Relaxed structures: Pnma AlO2H(100) on C2/c CaAl4O7(100)

4 cells of AlO2H(100) on 1 of CaAl4O7(100), with [010] along [001]; the film is strained by +1.6% and −4.0% in the plane and +1.0% along its normal. The learned potential PET-MAD placed the film on the substrate, for up to three pairs of terminations. DFT then relaxed up to 6 Å on each side of the interface, with the rest of the substrate held and the rest of the film rigid, and the same atoms of each slab alone.

The interface (56 Al, 6 Ca, 32 H and 106 O atoms), relaxed in r2SCAN+rVV10:
200
Lattice="5.441 0 0 0 8.8619 0 0 0 51.2" pbc="T T F"
O 3.194 8.642 6.853
Ca 4.058 6.538 7.267
O 4.976 2.255 7.738
O 3.003 4.479 7.673
Al 4.218 0.773 7.924
O 0.117 5.064 7.904
Al 1.886 8.493 8.115
Al 4.449 3.763 8.325
Al 1.705 5.212 8.53
O 2.229 6.866 8.542
O 0.091 8.486 8.572
O 2.783 0.875 9.01
O 4.25 3.864 10.165
O 1.527 4.707 10.217
Al 0.106 8.076 10.461
Al 2.832 0.796 10.747
O 4.891 6.548 10.963
Al 2.738 3.845 11.144
Al 5.406 4.893 11.071
O 1.686 8.389 11.147
O 4.463 0.391 11.18
O 2.262 2.237 11.463
Ca 0.402 1.705 12.598
O 0.402 4.14 12.598
O 3.123 4.722 12.598
Ca 3.123 7.157 12.598
O 1.822 0.466 14.01
O 4.542 8.396 14.01
O 4.116 2.263 14.058
Al 3.604 3.909 14.075
Al 0.884 4.953 14.075
O 1.395 6.599 14.058
Al 3.436 0.766 14.604
Al 0.715 8.095 14.604
O 2.036 3.926 14.967
O 4.756 4.936 14.967
O 3.329 0.505 16.372
O 0.608 8.357 16.372
Al 1.929 3.664 16.735
Al 4.649 5.197 16.735
Al 1.76 0.522 17.264
O 1.249 2.168 17.281
O 3.543 3.965 17.329
O 0.822 4.897 17.329
O 3.97 6.694 17.281
Al 4.481 8.34 17.264
O 4.962 0.291 18.741
Ca 4.962 2.726 18.741
Ca 2.242 6.136 18.741
O 2.242 8.571 18.741
O 3.12 2.188 19.9
Al 2.635 0.574 20.199
O 0.893 4.035 20.156
O 3.668 4.913 20.191
Al 5.393 8.397 20.268
O 0.471 6.742 20.35
Al 2.528 3.637 20.579
Al 5.253 5.223 20.868
O 3.833 8.556 21.129
O 1.111 0.577 21.163
O 2.55 3.577 22.317
O 5.229 4.78 22.74
Al 3.663 8.075 22.837
O 3.101 6.436 22.867
Al 0.933 0.659 22.988
Al 3.447 4.809 23.238
Al 1.112 3.674 23.376
O 5.262 8.249 23.434
O 0.365 2.172 23.596
O 2.391 0.025 23.665
Ca 1.315 6.812 24.255
O 2.159 4.562 24.521
H 5.278 2.157 25.168
H 2.425 3.095 25.777
O 2.448 2.215 26.193
O 5.176 2.198 26.153
O 5.21 6.717 26.221
O 2.456 6.855 26.334
H 5.155 7.687 26.365
H 2.478 7.806 26.625
Al 1.09 1.517 27.205
Al 3.82 1.514 27.184
Al 1.111 5.919 27.345
Al 3.822 5.928 27.293
O 2.458 0.347 27.649
O 5.178 0.349 27.675
O 2.471 4.821 27.708
O 5.181 4.831 27.721
O 1.096 2.598 28.672
O 3.825 2.592 28.664
O 1.1 7.055 28.728
O 3.824 7.055 28.703
Al 2.464 3.697 29.155
Al 5.179 3.702 29.159
Al 2.462 8.165 29.187
Al 5.179 8.164 29.183
H 1.097 1.307 29.716
H 3.823 1.304 29.704
H 3.821 5.71 29.74
H 1.099 5.715 29.763
O 1.102 0.363 30.037
O 3.818 0.363 30.034
O 1.102 4.765 30.041
O 3.82 4.766 30.039
O 2.46 3.031 31.078
O 5.18 3.031 31.078
O 2.46 7.462 31.078
O 5.18 7.462 31.078
H 2.459 2.101 31.431
H 5.179 2.101 31.431
H 2.459 6.532 31.431
H 5.179 6.532 31.431
Al 1.101 4.107 31.919
Al 3.821 4.107 31.919
Al 1.101 8.538 31.919
Al 3.821 8.538 31.919
O 2.461 0.774 32.434
O 5.182 0.774 32.434
O 2.461 5.205 32.434
O 5.182 5.205 32.434
O 1.103 2.989 33.418
O 3.823 2.989 33.418
O 1.103 7.42 33.418
O 3.823 7.42 33.418
Al 2.463 1.889 33.934
Al 5.183 1.889 33.934
Al 2.463 6.32 33.934
Al 5.183 6.32 33.934
H 1.102 4.304 34.427
H 3.823 4.304 34.427
H 1.102 8.735 34.427
H 3.823 8.735 34.427
O 1.102 0.805 34.776
O 3.823 0.805 34.776
O 1.102 5.236 34.776
O 3.823 5.236 34.776
O 2.461 2.553 35.811
O 5.181 2.553 35.811
O 2.461 6.984 35.811
O 5.181 6.984 35.811
H 2.46 3.482 36.17
H 5.181 3.482 36.17
H 2.46 7.913 36.17
H 5.181 7.913 36.17
Al 1.101 1.476 36.656
Al 3.821 1.476 36.656
Al 1.101 5.907 36.656
Al 3.821 5.907 36.656
O 2.46 0.378 37.165
O 5.181 0.378 37.165
O 2.46 4.809 37.165
O 5.181 4.809 37.165
O 1.1 2.592 38.153
O 3.821 2.592 38.153
O 1.1 7.023 38.153
O 3.821 7.023 38.153
Al 2.461 3.694 38.664
Al 5.181 3.694 38.664
Al 2.461 8.125 38.664
Al 5.181 8.125 38.664
H 1.101 1.278 39.154
H 3.822 1.278 39.154
H 1.101 5.709 39.154
H 3.822 5.709 39.154
O 1.101 0.348 39.508
O 3.821 0.348 39.508
O 1.101 4.779 39.508
O 3.821 4.779 39.508
O 2.461 3.034 40.553
O 5.182 3.034 40.553
O 2.461 7.465 40.553
O 5.182 7.465 40.553
H 2.461 2.089 40.869
H 5.181 2.089 40.869
H 2.461 6.52 40.869
H 5.181 6.52 40.869
Al 1.101 4.104 41.411
Al 3.821 4.104 41.411
Al 1.101 8.535 41.411
Al 3.821 8.535 41.411
O 2.462 0.789 41.87
O 5.182 0.789 41.87
O 2.462 5.22 41.87
O 5.182 5.22 41.87
O 1.1 3.037 42.919
O 3.821 3.037 42.919
O 1.1 7.468 42.919
O 3.821 7.468 42.919
Al 2.461 1.878 43.313
Al 5.182 1.878 43.313
Al 2.461 6.309 43.313
Al 5.182 6.309 43.313
O 1.101 1.118 44.328
O 3.821 1.118 44.328
O 1.101 5.549 44.328
O 3.821 5.549 44.328
H 1.102 0.152 44.356
H 3.823 0.152 44.356
H 1.102 4.582 44.356
H 3.823 4.582 44.356

The strained slab of Pnma AlO2H(100) alone (32 Al, 32 H and 64 O atoms), relaxed in r2SCAN+rVV10:
128
Lattice="5.441 0 0 0 8.8619 0 0 0 32" pbc="T T F"
H 5.174 3.017 6.714
H 5.174 7.46 6.731
O 5.174 2.138 7.097
O 5.174 6.575 7.101
O 2.453 2.329 7.215
O 2.453 6.758 7.214
H 2.453 3.295 7.328
H 2.454 7.725 7.324
Al 1.093 1.507 8.191
Al 3.813 1.507 8.191
Al 1.093 5.938 8.191
Al 3.814 5.938 8.191
O 2.453 0.347 8.576
O 5.173 0.38 8.64
O 2.453 4.778 8.577
O 5.174 4.811 8.639
O 1.091 2.606 9.631
O 3.814 2.606 9.631
O 1.092 7.037 9.632
O 3.814 7.037 9.632
Al 2.453 3.714 10.101
Al 5.173 3.718 10.1
Al 2.453 8.145 10.101
Al 5.173 8.148 10.1
H 1.089 1.295 10.661
H 3.816 1.295 10.661
H 1.089 5.726 10.661
H 3.816 5.726 10.661
O 1.098 0.349 10.967
O 3.808 0.349 10.967
O 1.098 4.78 10.967
O 3.808 4.78 10.967
O 2.453 3.034 12.008
O 5.173 3.034 12.008
O 2.453 7.465 12.008
O 5.173 7.465 12.008
H 2.452 2.104 12.362
H 5.172 2.104 12.362
H 2.452 6.535 12.362
H 5.172 6.535 12.362
Al 1.093 4.109 12.85
Al 3.814 4.109 12.85
Al 1.093 8.54 12.85
Al 3.814 8.54 12.85
O 2.454 0.776 13.365
O 5.174 0.776 13.365
O 2.454 5.207 13.365
O 5.174 5.207 13.365
O 1.095 2.992 14.349
O 3.816 2.992 14.349
O 1.095 7.423 14.349
O 3.816 7.423 14.349
Al 2.455 1.892 14.864
Al 5.176 1.892 14.864
Al 2.455 6.323 14.864
Al 5.176 6.323 14.864
H 1.095 4.307 15.357
H 3.816 4.307 15.357
H 1.095 8.738 15.357
H 3.816 8.738 15.357
O 1.095 0.807 15.707
O 3.816 0.807 15.707
O 1.095 5.239 15.707
O 3.816 5.239 15.707
O 2.454 2.556 16.742
O 5.174 2.556 16.742
O 2.454 6.987 16.742
O 5.174 6.987 16.742
H 2.453 3.484 17.101
H 5.174 3.484 17.101
H 2.453 7.915 17.101
H 5.174 7.915 17.101
Al 1.093 1.479 17.586
Al 3.814 1.479 17.586
Al 1.093 5.91 17.586
Al 3.814 5.91 17.586
O 2.453 0.381 18.095
O 5.174 0.381 18.095
O 2.453 4.811 18.095
O 5.174 4.811 18.095
O 1.093 2.594 19.084
O 3.813 2.594 19.084
O 1.093 7.025 19.084
O 3.813 7.025 19.084
Al 2.453 3.696 19.595
Al 5.174 3.696 19.595
Al 2.453 8.127 19.595
Al 5.174 8.127 19.595
H 1.094 1.281 20.084
H 3.815 1.281 20.084
H 1.094 5.712 20.084
H 3.815 5.712 20.084
O 1.093 0.351 20.438
O 3.814 0.351 20.438
O 1.093 4.782 20.438
O 3.814 4.782 20.438
O 2.454 3.036 21.484
O 5.174 3.036 21.484
O 2.454 7.467 21.484
O 5.174 7.467 21.484
H 2.454 2.091 21.8
H 5.174 2.091 21.8
H 2.454 6.522 21.8
H 5.174 6.522 21.8
Al 1.094 4.107 22.342
Al 3.814 4.107 22.342
Al 1.094 8.538 22.342
Al 3.814 8.538 22.342
O 2.454 0.791 22.8
O 5.175 0.791 22.8
O 2.454 5.222 22.8
O 5.175 5.222 22.8
O 1.093 3.04 23.849
O 3.813 3.04 23.849
O 1.093 7.471 23.849
O 3.813 7.471 23.849
Al 2.454 1.88 24.244
Al 5.174 1.88 24.244
Al 2.454 6.311 24.244
Al 5.174 6.311 24.244
H 1.095 0.154 25.287
H 3.816 0.154 25.287
O 1.093 1.121 25.259
O 3.814 1.121 25.259
H 1.095 4.585 25.287
H 3.816 4.585 25.287
O 1.093 5.552 25.259
O 3.814 5.552 25.259
